Relaxed crystal structures

UAsS (P4/nmm), relaxed in PBE:
{"group": "P4/nmm", "origin": 2, "cell": {"a": 3.861, "c": 8.124}, "sites": [["U", "2c", 0.25, 0.25, 0.291], ["As", "2a", 0.75, 0.25, 0], ["S", "2c", 0.25, 0.25, 0.6365]]}

UOS (P4/nmm), relaxed in r2SCAN:
{"group": "P4/nmm", "origin": 2, "cell": {"a": 3.84, "c": 6.766}, "sites": [["U", "2c", 0.25, 0.25, 0.1996], ["O", "2a", 0.75, 0.25, 0], ["S", "2c", 0.25, 0.25, 0.6381]]}

UOSe (P4/nmm), relaxed in r2SCAN:
{"group": "P4/nmm", "origin": 2, "cell": {"a": 3.936, "c": 6.982}, "sites": [["U", "2c", 0.25, 0.25, 0.1838], ["O", "2a", 0.75, 0.25, 0], ["Se", "2c", 0.25, 0.25, 0.635]]}
